Relaxed structures: Pm-3m ScRh3(111) on Pm-3m HoTl(111)

1 cell of ScRh3(111) on 1 of HoTl(111), with [01-1] along [10-1]; the film is strained by −4.1% and −4.1% in the plane and +2.6% along its normal. The learned potential PET-MAD placed the film on the substrate, for up to three pairs of terminations. DFT then relaxed up to 6 Å on each side of the interface, with the rest of the substrate held and the rest of the film rigid, and the same atoms of each slab alone.

The interface (6 Ho, 18 Rh, 6 Sc and 6 Tl atoms), relaxed in r2SCAN+rVV10:
36
Lattice="5.2765 0 0 -2.6383 4.5696 0 0 0 38.4" pbc="T T F"
Ho 0.002 0.002 6.586
Tl 0.002 3.047 7.09
Ho 2.638 1.521 8.476
Tl 0.002 0 9.682
Ho 0 3.045 10.682
Tl 2.638 1.523 11.833
Ho 0 0 12.91
Tl -0.002 3.049 14.07
Ho 2.639 1.525 15.014
Tl 5.271 0.007 16.166
Ho -0.002 3.054 17.869
Tl 2.636 1.531 17.979
Sc -0.006 0.011 20.113
Rh 2.631 0.009 20.265
Rh -1.325 2.298 20.265
Rh 1.309 2.298 20.256
Rh -0.013 1.524 22.528
Rh -1.335 3.825 22.529
Rh 1.318 3.83 22.527
Sc 2.624 1.539 22.575
Rh 1.306 0.774 24.832
Rh 3.943 0.778 24.831
Sc -0.008 3.059 24.823
Rh 2.628 3.063 24.832
Sc -0.005 0.011 27.131
Rh 2.633 0.011 27.131
Rh -1.324 2.295 27.131
Rh 1.315 2.296 27.129
Rh -0.007 1.542 29.419
Sc 2.631 1.537 29.378
Rh -1.318 3.816 29.417
Rh 1.306 3.815 29.416
Rh 1.319 0.779 31.647
Rh 3.941 0.783 31.642
Rh 2.629 3.053 31.646
Sc -0.009 3.061 31.795

The strained slab of Pm-3m ScRh3(111) alone (18 Rh and 6 Sc atoms), relaxed in r2SCAN+rVV10:
24
Lattice="5.2765 0 0 -2.6383 4.5696 0 0 0 25.6" pbc="T T F"
Sc -0.001 0.011 6.961
Rh 2.637 0.022 7.142
Rh 1.332 2.287 7.136
Rh 3.946 2.29 7.142
Rh -0.01 1.527 9.352
Sc 2.628 1.539 9.406
Rh -1.342 3.831 9.357
Rh 1.319 3.829 9.351
Rh 1.308 0.776 11.648
Rh 3.945 0.777 11.644
Rh 2.627 3.061 11.648
Sc -0.007 3.059 11.651
Rh 2.631 0.011 13.952
Sc 5.269 0.011 13.952
Rh 1.312 2.296 13.95
Rh 3.95 2.296 13.952
Rh -0.009 1.542 16.241
Sc 2.628 1.538 16.199
Rh -1.321 3.816 16.239
Rh 1.304 3.816 16.238
Rh 1.316 0.78 18.468
Rh 3.938 0.783 18.464
Rh 2.627 3.054 18.467
Sc -0.011 3.062 18.617

The interface (6 Ho, 18 Rh, 6 Sc and 6 Tl atoms), relaxed in r2SCAN+rVV10:
36
Lattice="5.2765 0 0 -2.6383 4.5696 0 0 0 40.32" pbc="T T F"
Tl 0 3.052 7.444
Ho 2.638 1.524 8.406
Tl 5.273 0 9.286
Ho -0.003 3.045 10.646
Tl 2.639 1.525 11.7
Ho 0 0 12.821
Tl 0 3.046 13.898
Ho 2.619 1.533 15.16
Tl 5.251 0.012 15.986
Ho -0.032 3.062 17.188
Tl 2.609 1.54 18.8
Ho 5.245 0.016 19.077
Sc -0.033 3.068 21.099
Rh 1.304 0.79 21.294
Rh 3.914 0.787 21.302
Rh 2.608 3.046 21.293
Rh -0.027 1.557 23.542
Rh -1.343 3.824 23.537
Rh 1.278 3.817 23.543
Sc 2.609 1.541 23.612
Sc 5.245 0.021 25.841
Rh 2.61 0.015 25.852
Rh 1.29 2.304 25.855
Rh 3.929 2.304 25.852
Rh 1.285 0.782 28.154
Rh 3.923 0.783 28.154
Sc -0.034 3.067 28.154
Rh 2.604 3.066 28.152
Rh -0.034 1.537 30.441
Sc 2.606 1.548 30.402
Rh -1.36 3.834 30.44
Rh 1.291 3.834 30.443
Rh 2.607 0.036 32.666
Rh 1.293 2.305 32.67
Rh 3.918 2.307 32.67
Sc 5.244 0.026 32.819
